Relaxed structures: amorphous Zr69Si31 oxynitride with 13% N

A learned potential made each cell by melting and quenching, and DFT then relaxed it at 0 K.

A cell of the glass, with its volume free (N8O56Si11Zr23), relaxed in r2SCAN+rVV10:
98
Lattice="10.8245 0 0 0 10.8245 0 0 0 10.8245" pbc="T T T"
O 9.383 3.93 0.113
O 3.596 7.132 0.245
Zr 9.411 9.805 0.354
Si 8.611 5.326 0.464
Zr 1.827 8.086 0.85
O 0.593 9.879 0.867
O 2.19 0.92 1.058
O 8.91 1.125 1.103
O 6.46 3.043 1.074
Zr 4.351 0.277 1.239
O 9.811 6.129 1.222
Zr 5.213 6.605 1.297
N 1.554 4.465 1.421
O 7.393 5.307 1.547
O 8.363 8.844 1.732
Zr 0.882 2.605 1.758
O 3.038 9.362 2.084
O 5.892 10.399 2.175
Si 6.586 4.049 2.351
O 0.402 7.954 2.404
O 4.328 1.814 2.472
O 2.702 6.725 2.625
N 5.216 4.988 2.665
Si 10.218 6.738 2.697
O 5.332 7.884 2.771
Si 1.92 5.287 2.877
Zr 1.375 10.615 2.856
Zr 8.762 1.413 3.146
O 10.187 3.016 3.06
Zr 7.03 9.065 3.119
O 10.339 0.19 3.19
O 1.741 1.762 3.418
O 0.363 5.601 3.541
N 7.318 3.161 3.589
O 8.907 6.946 3.587
N 2.843 4.4 3.976
Zr 3.431 8.307 3.981
Si 4.395 5.098 4.147
Zr 3.569 2.342 4.174
O 7.68 10.794 4.169
O 2.573 10.199 4.437
O 5.609 1.418 4.988
Si 6.395 2.852 4.978
O 5.081 3.856 5.012
Zr 10.432 3.857 4.993
O 4.475 6.519 4.953
N 7.051 8.406 5.313
O 9.386 2.098 5.425
O 2.034 7.834 5.359
O 4.693 9.326 5.384
Zr 8.794 7.368 5.594
O 10.336 8.546 5.599
O 9.226 5.212 5.915
Zr 6.518 10.445 5.93
O 3.006 1.625 5.956
O 1.017 3.602 6.247
O 7.214 3.032 6.38
Si 0.929 8.465 6.393
Zr 3.182 10.494 6.555
Zr 5.326 7.631 6.652
Si 8.509 2.084 6.832
O 1.313 9.941 6.934
O 7.851 0.615 7.182
O 5.065 0.34 7.383
Zr 2.467 2.926 7.511
O 4.245 3.831 7.512
O 6.485 5.392 7.477
O 3.665 8.645 7.542
O 8.487 7.101 7.587
O 0.727 7.532 7.709
Zr 8.508 4.984 7.874
N 6.238 8.9 8.02
N 9.23 2.966 8.089
Si 5.129 4.924 8.281
O 4.455 6.409 8.361
O 2.394 1.104 8.454
O 10.317 5.603 8.836
Zr 6.136 0.148 9.077
O 2.067 4.09 9.08
Si 10.795 7.189 9.09
Zr 7.673 7.996 9.292
Zr 4.244 8.275 9.444
O 10.258 0.33 9.606
O 7.116 2.054 9.607
O 5.494 4.266 9.769
N 9.733 8.247 9.836
O 8.003 5.839 9.882
Zr 1.42 0.3 10.004
Zr 9.249 2.041 9.991
O 2.394 9.275 10.021
O 7.713 10.02 9.982
O 1.108 6.75 10.247
Zr 0.726 4.635 10.269
O 4.886 9.996 10.312
O 4.821 1.623 10.402
Si 5.905 2.82 10.419
O 0.506 2.424 10.563
O 6.092 7.512 10.553

A cell of the glass, with its volume free (N8O56Si10Zr24), relaxed in r2SCAN+rVV10:
98
Lattice="10.87 0 0 0 10.87 0 0 0 10.87" pbc="T T T"
Zr 2.757 5.023 0.112
O 6.385 10.661 0.173
O 6.732 2.54 0.312
N 10.313 3.295 0.389
O 7.68 5.767 0.508
O 1.343 9.669 0.485
N 4.887 4.653 0.554
Zr 8.297 3.863 0.804
O 2.111 3.292 1.299
Zr 9.325 6.927 1.344
O 7.895 8.32 1.376
Zr 6.413 1.028 1.638
Si 0.519 2.935 1.569
O 0.745 1.333 1.838
O 2.367 6.025 1.763
O 5.56 7.196 1.885
O 4.472 0.169 2.118
O 4.795 2.464 2.15
Si 5.311 4.019 2.08
Zr 2.85 1.449 2.345
O 9.389 5.075 2.297
O 3.605 8.694 2.345
O 8.234 1.348 2.446
Zr 1.138 8.957 2.352
O 6.905 4.014 2.492
O 10.823 7.438 2.49
Si 6.859 7.991 2.572
O 10.333 10 2.71
Zr 3.708 6.718 3.021
Si 4.627 9.725 3.04
O 10.751 3.189 3.126
Zr 10.03 0.923 3.236
N 6.314 9.476 3.232
N 4.71 4.857 3.42
O 2.076 10.617 3.353
O 7.494 6.859 3.566
Si 9.885 4.493 3.734
O 2.718 2.234 4.06
O 2.193 7.732 4.104
Zr 6.805 5.113 4.443
O 8.597 4.097 4.627
O 10.848 5.454 4.556
O 4.367 10.078 4.643
O 4.889 7.04 4.742
Zr 3.774 3.687 4.892
O 10.402 1.115 5.19
O 0.435 9.218 5.2
Zr 2.35 9.953 5.226
Zr 6.584 10.085 5.291
O 8.49 9.347 5.373
O 6.501 1.164 5.468
Zr 1.182 6.66 5.501
O 5.803 3.523 5.551
N 2.559 5.062 5.645
Si 9.929 8.99 6.019
Si 4.556 7.667 6.148
O 7.315 5.757 6.41
O 3.165 8.47 6.478
O 5.876 8.606 6.519
O 2.026 0.418 6.585
Si 5.604 2.05 6.599
O 10.271 7.481 6.558
O 3.941 2.628 6.814
Zr 0.045 1.234 7.073
O 5.058 0.561 7.348
O 4.547 6.669 7.43
O 9.965 10.026 7.361
O 1.668 6.5 7.605
O 9.475 2.466 7.7
Zr 7.946 4.196 7.674
Zr 2.412 4.482 7.701
N 1.314 2.746 7.937
O 6.475 2.697 7.877
Zr 6.75 7.125 7.933
O 9.823 5.134 8.011
Zr 3.071 1.134 8.265
O 7.565 10.38 8.418
O 8.687 7.995 8.524
Zr 10.724 6.851 8.632
Zr 3.339 8.006 8.731
Si 8.94 9.61 8.66
O 3.587 10.003 8.936
N 6.5 5.401 8.976
O 1.208 8.578 8.997
O 1.151 0.418 9.122
Zr 10.539 3.551 9.212
O 3.702 4.115 9.181
Zr 5.67 10.362 9.242
N 5.635 8.206 9.397
O 1.201 4.981 9.53
O 8.397 3.752 9.626
O 4.514 1.559 9.696
Zr 5.535 3.375 9.698
Si 0.734 9.901 9.882
O 9.934 9.92 9.907
O 3.545 6.762 10.261
O 10.312 6.87 10.533
Zr 5.815 6.531 10.761

A cell of the glass, with its volume free (N8O54Si10Zr23), relaxed in r2SCAN+rVV10:
95
Lattice="10.6462 0 0 0 10.6462 0 0 0 10.6462" pbc="T T T"
O 2.008 3.055 0.077
Si 1.551 4.589 0.261
O 6.018 4.097 0.602
O 9.111 9.569 0.73
O 5.006 1.56 0.802
O 9.383 6.656 0.807
Si 1.674 1.671 0.89
Zr 7.858 5.075 0.873
N 0.035 1.28 0.99
O 4.547 6.832 0.982
O 2.924 9.204 1.021
O 6.589 8.644 1.232
Zr 2.503 7.022 1.39
O 7.963 1.041 1.575
O 8.562 3.451 1.633
N 1.219 5.216 1.784
Zr 3.904 0.218 2.006
Zr 6.501 2.452 2.015
Si 10.054 7.166 2.216
N 2.472 1.666 2.372
Zr 7.714 9.861 2.41
O 7.226 6.153 2.53
O 0.843 7.857 2.452
Zr 9.577 1.829 2.711
Zr 5.445 7.289 2.711
O 8.951 8.175 2.846
O 5.92 0.367 2.941
O 4.365 8.983 3.102
Si 0.568 4.849 3.284
O 3.445 6.592 3.337
O 9.862 5.881 3.355
O 5.247 3.031 3.487
O 0.261 3.265 3.531
O 0.465 0.471 3.837
O 7.86 2.575 3.768
O 8.706 0.205 4.003
O 6.791 8.69 4.018
O 3.497 0.353 4.239
Zr 8.006 6.997 4.341
Zr 1.97 1.708 4.399
O 1.5 5.344 4.532
O 5.928 6.427 4.608
Zr 5.144 9.956 4.671
Si 2.665 6.458 4.765
Zr 0.586 9.351 5.029
Si 5.221 2.8 5.078
O 2.019 7.888 5.24
Zr 7.809 1.386 5.33
O 9.504 8.236 5.265
O 5.722 1.207 5.482
O 3.68 3.019 5.563
O 6.407 3.575 5.896
O 3.663 5.797 5.929
O 1.573 0.271 6.016
O 1.121 3.141 6.185
O 7.64 6.923 6.414
O 5.067 8.692 6.39
O 8.999 2.525 6.493
Zr 5.56 6.549 6.571
O 8.06 10.485 6.756
Si 10.435 3.019 7.114
O 0.228 9.12 7.125
Zr 2.789 4.108 7.16
Zr 8.799 8.428 7.235
O 9.864 4.526 7.489
Zr 7.435 3.813 7.736
O 1.759 5.791 7.684
Zr 1.51 0.471 8.017
O 3.033 1.83 8.041
O 6.124 5.249 8.002
O 0.202 2.036 8.3
Zr 1.192 7.616 8.294
Zr 4.741 8.997 8.364
Zr 7.277 0.406 8.573
N 6.445 2.355 8.579
O 4.547 7.042 8.556
N 9.751 7.075 8.613
N 2.754 9.354 8.644
N 7.213 8.883 8.705
O 4.016 4.031 8.782
Si 9.819 5.394 8.911
O 5.242 0.138 9.108
Zr 4.502 2.053 9.456
O 8.464 4.662 9.48
O 8.84 0.763 9.603
N 0.531 10.041 9.702
O 0.37 4.872 9.85
Zr 4.946 5.561 9.967
O 6.787 6.457 10.314
O 1.606 7.759 10.284
Si 2.057 9.499 10.266
Zr 7.942 8.062 10.41
Si 9.966 0.136 10.596
O 2.623 0.653 10.571
O 2.862 5.492 10.557

A cell of the glass, with its volume free (N8O56Si11Zr23), relaxed in r2SCAN+rVV10:
98
Lattice="10.9172 0 0 0 10.9172 0 0 0 10.9172" pbc="T T T"
Zr 10.735 3.114 0.056
Zr 8.984 6.216 0.059
O 6.165 8.861 0.117
O 2.015 2.508 0.347
O 8.997 4.142 0.274
O 9.322 8.445 0.269
O 7.853 10.719 0.481
O 0.118 6.355 0.569
O 4.521 6.747 0.851
N 0.577 10.009 0.857
O 7.382 6.96 1.011
O 9.888 1.462 1.106
O 3.224 4.554 1.159
Si 2.233 9.793 1.208
Si 8.382 0.951 1.499
O 7.314 2.182 1.531
N 5.867 4.396 1.498
Si 2.156 3.404 1.735
Si 4.54 5.408 1.748
Zr 7.617 8.947 1.711
N 0.624 4.058 1.869
Si 0.261 5.687 2.079
O 2.486 8.482 2.123
O 2.28 0.117 2.351
O 9.553 5.958 2.511
O 5.956 9.393 2.621
Zr 10.806 0.024 2.676
N 8.638 10.854 2.847
O 2.959 2.629 2.907
Zr 6.981 3.589 3.081
O 4.714 0.694 3.263
O 4.259 5.971 3.273
O 1.137 6.344 3.298
Si 3.135 1.079 3.37
O 0.385 1.64 3.549
O 8.308 8.125 3.523
O 8.768 3.255 3.71
O 7.213 5.659 3.732
Si 8.594 6.541 3.721
Zr 2.931 7.641 3.837
Si 5.253 10.162 3.845
O 4.046 9.222 4.35
O 10.53 9.954 4.488
O 5.814 3.588 4.749
O 2.682 0.788 4.872
Zr 10.27 2.655 4.891
O 0.575 4.196 4.948
Zr 8.351 10.347 4.924
O 6.377 10.465 4.974
Zr 5.555 5.844 5.106
O 9.336 6.35 5.162
O 1.408 7.97 5.202
Zr 0.447 6.074 5.432
O 3.847 6.825 5.65
O 8.98 1.102 5.853
Zr 0.158 9.17 6.244
Si 5.446 3.257 6.312
O 0.704 1.855 6.494
O 8.909 9.054 6.454
O 4.532 1.963 6.589
N 6.496 6.759 6.626
O 4.744 4.664 6.689
Zr 2.554 1.091 6.803
O 9.569 3.56 6.834
O 10.659 7.368 7.097
O 6.735 2.862 7.212
O 1.154 5.336 7.201
Zr 8.393 7.229 7.324
O 1.463 10.231 7.333
Zr 4.307 6.733 7.664
O 7.285 0.22 7.824
Zr 8.614 2.024 7.752
Zr 0.565 3.458 7.774
O 2.405 7.459 8.012
O 3.776 0.07 8.165
O 2.519 2.709 8.202
Zr 5.544 1.316 8.429
Zr 2.632 9.303 8.827
Zr 0.698 6.47 8.905
O 7.588 8.087 8.94
O 9.566 6.27 9.007
N 4.667 8.363 9.036
O 10.254 2.36 9.061
O 4.198 5.516 9.303
Zr 7.732 10.025 9.449
O 9.752 10.258 9.43
O 7.543 2.033 9.529
N 1.066 4.488 9.645
O 0.754 8.497 9.634
O 5.014 2.832 9.752
Zr 3.064 3.818 9.825
O 7.097 5.339 9.865
O 5.711 10.891 9.903
Si 4.871 9.558 10.309
Zr 5.857 6.874 10.365
Si 10.564 9.341 10.545
Zr 6.813 3.516 10.705
N 3.299 9.854 10.822

A cell of the glass, with its volume free (N10O57Si11Zr25), relaxed in r2SCAN+rVV10:
103
Lattice="10.954 0 0 0 10.954 0 0 0 10.954" pbc="T T T"
Zr 8.155 0.822 0.134
Zr 9.817 7.313 0.33
O 10.254 1.321 0.358
Si 9.159 4.358 0.364
O 5.694 6.973 0.723
Zr 6.7 8.707 0.653
O 5.37 4.441 0.893
O 10.34 5.361 1.073
O 2.998 9.785 1.135
Zr 1.633 5.635 1.196
O 3.083 7.069 1.535
O 0.581 7.694 1.506
N 8.971 3.225 1.636
Si 10.362 2.182 1.746
N 8.305 7.781 1.675
O 5.111 0.918 1.864
Zr 4.622 2.826 1.96
O 8.074 10.88 1.997
O 3.138 4.431 2.144
O 5.701 9.483 2.154
O 0.581 3.206 2.29
Zr 4.79 5.925 2.352
Zr 3.503 8.981 2.92
O 10.184 1.144 2.993
Si 7.926 6.965 3.148
O 0.971 5.655 3.181
N 6.801 5.688 3.192
O 6.089 3.176 3.26
Zr 9.99 4.465 3.294
Si 9.189 10.846 3.283
Zr 6.252 0.063 3.427
Zr 0.212 7.756 3.533
O 9.418 6.393 3.59
O 4.934 7.63 3.618
O 3.206 2.387 3.66
N 10.074 9.508 3.765
O 3.362 10.739 3.831
Zr 2.193 4.192 4.083
Si 6.887 4.285 4.193
N 2.074 8.28 4.163
O 3.799 5.408 4.338
O 8.057 0.168 4.432
O 7.463 7.965 4.412
Si 3.621 1.145 4.645
O 8.462 3.966 4.572
O 5.263 1.174 4.83
Si 5.881 8.045 4.921
O 0.168 4.106 5.011
O 5.647 9.674 4.987
O 6.063 4.379 5.609
O 10.854 7.517 5.588
Zr 9.75 9.328 5.836
O 2.777 3.802 6.022
Zr 1.876 8.144 6.158
N 3.166 1.127 6.286
Zr 4.514 5.369 6.332
N 5.327 7.231 6.275
Zr 10.051 4.457 6.743
Zr 5.23 10.942 6.776
O 2.564 6.382 6.866
N 0.547 9.575 7.02
O 9.091 10.948 6.986
Si 2.692 2.587 7.084
O 3.389 9.37 7.097
O 9.381 2.624 7.321
O 8.671 5.803 7.307
O 8.583 8.49 7.309
N 6.68 1.464 7.369
Si 8.343 1.334 7.528
O 1.245 2.015 7.61
O 6.092 9.5 7.695
Zr 1.942 10.851 7.869
O 0.559 4.739 8.001
Si 8.297 7.118 8.152
Zr 4.854 8.066 8.225
N 3.552 3.217 8.43
O 4.571 5.87 8.597
O 4.348 0.551 8.664
Zr 2.265 5.816 8.82
Zr 5.6 2.254 8.919
O 6.854 7.117 8.947
Zr 9.7 9.757 8.914
O 0.171 0.208 8.99
O 8.767 1.078 9.149
Zr 10.771 2.188 9.206
O 2.92 7.747 9.237
O 6.661 3.834 9.325
O 9.404 7.488 9.301
O 2.467 10.303 9.779
Si 2.902 3.126 10.013
O 9.665 3.687 9.962
Zr 6.128 5.486 10.2
O 5.203 9.271 10.22
O 1.455 2.518 10.27
O 1.039 6.54 10.334
O 8.207 9.82 10.446
O 6.296 1.099 10.498
O 2.777 4.681 10.526
O 10.886 9.046 10.454
Zr 4.232 10.912 10.738
Zr 1.877 8.581 10.803
O 3.958 2.237 10.893
O 8.111 5.545 10.938

A cell of the glass, with its volume free (N8O58Si11Zr24), relaxed in r2SCAN+rVV10:
101
Lattice="10.7894 0 0 0 10.7894 0 0 0 10.7894" pbc="T T T"
O 9.55 4.244 0.185
N 4.385 3.975 0.294
Zr 8.019 2.915 0.437
Zr 3.229 10.028 0.398
Si 3.292 2.651 0.484
O 0.149 0.478 0.649
Zr 6.442 8.243 0.583
Zr 9.091 10.454 0.669
Si 9.92 7.61 0.842
O 3.908 1.227 1.085
O 0.335 6.535 1.089
O 8.411 6.991 1.068
Si 5.439 4.66 1.479
O 5.817 6.288 1.497
O 2.015 2.833 1.555
Zr 0.296 4.421 1.571
Zr 5.902 0.579 1.779
N 8.036 1.294 1.785
O 9.919 8.9 1.853
O 7.335 9.685 1.873
N 6.94 3.948 2.078
O 4.633 9.707 2.051
O 2.178 10.279 2.156
O 10.22 2.68 2.312
Zr 0.924 1.006 2.368
O 4.579 4.216 2.839
Zr 7.838 5.812 2.752
Si 9.024 1.811 3.078
O 9.74 5.223 3.159
O 1.486 4.761 3.257
O 9.927 0.444 3.395
O 5.372 1.434 3.483
O 7.456 7.722 3.599
Zr 8.635 9.405 3.715
O 2.426 1.524 3.83
Zr 2.971 3.445 3.759
Zr 3.555 10.475 3.877
Zr 6.294 3.305 4.144
O 8.213 2.615 4.168
O 4.119 6.812 4.5
N 6.867 5.36 4.578
O 2.369 9.137 4.581
O 5.278 9.534 4.589
Zr 0.185 4.843 4.89
O 9.988 8.542 4.856
O 10.723 2.852 4.968
Zr 5.836 7.547 4.956
O 7.605 10.409 4.963
O 4.518 3.704 5.253
O 2.19 4.201 5.564
O 9.334 6.107 5.729
O 0.893 6.702 5.704
Zr 2.777 7.69 5.806
O 3.872 0.452 5.981
O 6.619 1.986 6.027
Si 7.728 5.647 6.023
Si 10.263 7.483 5.997
Zr 5.923 0.015 6.1
Si 3.564 4.292 6.441
Si 10.776 2.543 6.565
O 7.964 4.15 6.632
O 4.64 8.282 6.716
N 7.025 6.999 6.785
O 1.262 1.654 6.993
Si 7.781 2.591 7.022
O 3.661 5.801 7.016
O 0.067 4.141 7.092
N 9.318 1.843 7.208
O 1.972 8.696 7.362
O 10.009 8.082 7.469
O 3.763 3.222 7.625
O 7.053 9.881 7.635
Zr 3.008 1.08 7.81
Zr 5.06 6.917 8.115
O 5.054 0.917 8.242
O 5.912 4.962 8.281
O 7.082 2.459 8.493
Zr 8.189 8.264 8.491
O 10.451 10.615 8.721
Si 9.9 1.337 8.783
O 8.758 5.575 8.796
O 1.012 6.487 8.919
Zr 0.884 9.013 8.905
Zr 10.638 4.665 9.103
Zr 5.183 3.148 9.214
Zr 6.651 0.251 9.315
O 10.764 2.61 9.269
Si 7.199 5.503 9.258
O 2.468 10.539 9.289
N 6.744 7.117 9.556
O 3.177 2.267 9.704
O 3.967 6.98 9.785
O 8.674 1.2 9.919
O 9.984 8.201 10.104
N 7.775 9.479 10.155
O 6.856 4.371 10.363
Zr 2.175 6.474 10.456
O 5.247 9.81 10.455
O 1.38 4.583 10.596
O 1.917 8.493 10.724
O 6.19 1.751 10.756
